Relaxed structures from a DFT study of an O vacancy holding one H in amorphous In-Ga-Zn oxide (In:Ga:Zn = 5:1:6)

They can include metastable forms and reference structures, such as a clean host or a free molecule. Learned potentials proposed many of the starting structures, and made any amorphous part.

A periodic cell (Ga6HIn30O89Zn36, charge +1), relaxed in HSE06:
162
Lattice="12.7773 0 0 0 12.7773 0 0 0 12.7773" pbc="T T T"
O 12.541 3.997 0.032
In 1.931 4.603 0.068
O 1.1 6.546 0.09
H 8.599 7.08 0.136
Zn 5.15 8.625 0.117
O 7.673 0.228 0.284
Zn 4.261 12.004 0.302
In 8.477 5.331 0.448
In 1.034 8.576 0.565
Zn 9.049 11.567 0.604
O 4.197 4.093 0.878
O 9.176 9.685 0.861
Zn 4.97 2.313 1.097
O 10.503 5.55 1.319
O 2.592 12.516 1.354
Zn 11.811 12.609 1.45
O 9.956 2.085 1.493
O 12.535 10.756 1.625
In 11.465 3.401 1.716
In 1.931 1.794 1.837
O 6.697 2.292 1.778
In 11.013 9.341 1.799
O 5.575 8.626 2.011
O 5.403 11.912 1.983
Zn 6.851 0.415 2.098
O 7.293 5.166 2.126
O 12.675 1.568 2.188
O 1.867 4.095 2.152
O 10.074 12.124 2.206
O 1.866 8.95 2.389
Ga 3.595 4.664 2.579
O 4.147 6.378 2.645
In 6.134 6.759 2.672
O 12.222 7.612 2.694
O 3.799 1.832 2.77
Zn 3.635 8.351 2.812
Ga 11.143 6.155 2.999
Zn 5.941 10.282 3.021
Zn 1.095 10.721 3.003
Zn 7.365 3.322 3.143
Zn 9.709 1.112 3.152
In 3.699 12.315 3.272
O 11.89 4.514 3.376
O 8 0.282 3.714
O 10.193 9.55 3.713
Zn 9.035 11.249 3.744
O 4.088 10.267 3.791
Zn 0.94 4.28 3.931
O 9.056 3.55 4.02
O 1.522 12.447 4.013
Zn 12.77 1.113 4.114
O 9.909 6.668 4.232
O 7.438 10.102 4.207
O 3.769 4.189 4.337
O 7.237 7.007 4.337
Zn 8.685 8.386 4.286
Zn 8.492 5.378 4.44
In 0.842 7.861 4.378
Ga 4.422 2.413 4.549
O 1.251 2.489 4.583
O 4.944 0.494 4.708
O 2.997 7.734 4.676
O 10.929 1.165 4.792
O 0.561 9.992 4.77
O 6.25 2.84 4.867
O 1.23 5.786 5.131
In 6.992 0.863 5.412
In 11.296 9.821 5.491
In 10.152 3.043 5.7
In 3.735 9.396 5.678
In 3.298 5.848 5.755
O 9.527 11.188 5.778
O 12.057 7.942 5.873
In 1.209 11.663 6.011
Zn 10.669 6.621 6.1
Ga 1.919 2.284 6.25
O 3.723 2.167 6.312
O 3.154 11.223 6.347
Zn 6.452 4.008 6.43
O 11.121 4.724 6.376
O 8.045 5.151 6.364
O 5.307 5.769 6.386
O 8.536 8.428 6.363
In 7.522 10.326 6.357
In 6.869 7.085 6.459
Zn 4.366 12.689 6.484
O 8.488 1.685 6.607
In 10.392 0.016 6.721
Zn 0.195 5.189 6.704
O 5.555 8.854 6.692
O 6.439 12.077 6.779
O 12.057 11.328 6.87
O 1.254 0.755 7.112
O 0.994 3.47 7.302
O 2.664 8.214 7.269
O 10.825 1.973 7.468
O 3.151 5.033 7.7
O 10.218 6.817 8.033
Zn 8.885 5.355 8.103
Zn 4.452 2.32 8.28
O 5.938 3.515 8.278
O 4.358 0.336 8.405
In 12.574 2.201 8.389
Zn 4.948 5.196 8.353
O 0.679 6.125 8.433
O 7.954 10.167 8.444
In 4.385 8.402 8.461
Ga 1.399 7.855 8.581
In 8.919 8.331 8.576
Zn 12.656 10.495 8.643
In 8.837 1.859 8.695
O 7.492 6.818 8.656
Zn 5.778 11.784 8.658
O 9.685 12.763 8.78
O 1.707 10.972 8.87
In 2.277 0.187 9.027
In 1.89 4.354 9.18
Zn 11.73 6.638 9.213
O 12.557 8.547 9.209
O 9.033 3.837 9.255
O 4.731 10.219 9.351
O 2.875 2.324 9.506
O 4.884 6.721 9.533
O 0.328 0.823 9.811
O 0.014 3.612 9.935
O 2.626 8.258 9.945
In 8.994 11.148 9.948
O 11.302 10.839 9.954
Zn 6.607 6.898 10.432
O 6.833 11.86 10.404
O 9.473 9.031 10.51
O 7.636 1.814 10.618
Zn 7.574 3.802 10.646
Zn 10.583 3.998 10.616
In 2.862 10.319 10.573
In 11.429 12.715 10.701
O 10.966 5.882 10.796
Zn 3.337 6.772 10.916
Zn 11.489 9.153 10.915
Zn 5.971 10.165 10.875
O 10.808 2.009 11.013
O 2.746 4.945 10.983
O 2.749 12.457 11.118
Zn 3.342 1.593 11.287
Ga 6.637 0.529 11.539
O 6.723 8.533 11.539
In 0.164 2.264 11.572
O 6.769 5.271 11.585
O 9.635 12.272 11.649
O 1.393 10.075 12.024
O 9.067 3.781 12.082
Zn 8.563 8.614 12.193
O 4.455 10.313 12.157
O 5 1.059 12.255
In 9.187 1.682 12.385
O 12.579 0.288 12.467
O 2.049 2.4 12.56
Zn 5.137 5.324 12.562
In 11.861 6.175 12.584
O 4.267 6.991 12.556
Zn 1.389 11.917 12.609
O 11.743 8.365 12.691
